Relaxed crystal structures

VSiP (C2/m), relaxed in r2SCAN:
{"group": "C2/m", "cell": {"a": 8.391, "b": 3.031, "c": 7.322, "beta": 114.31}, "sites": [["V", "4i", 0.1387, 0, 0.1785], ["Si", "4i", 0.158, 0, 0.5533], ["P", "4i", 0.3907, 0, 0.0952]]}

VCrP (P-62m), relaxed in r2SCAN:
{"group": "P-62m", "cell": {"a": 6.256, "c": 3.139}, "sites": [["V", "3g", 0.5989, 0, 0.5], ["Cr", "3f", 0.2573, 0, 0], ["P", "2c", "1/3", "2/3", 0], ["P", "1b", 0, 0, 0.5]]}
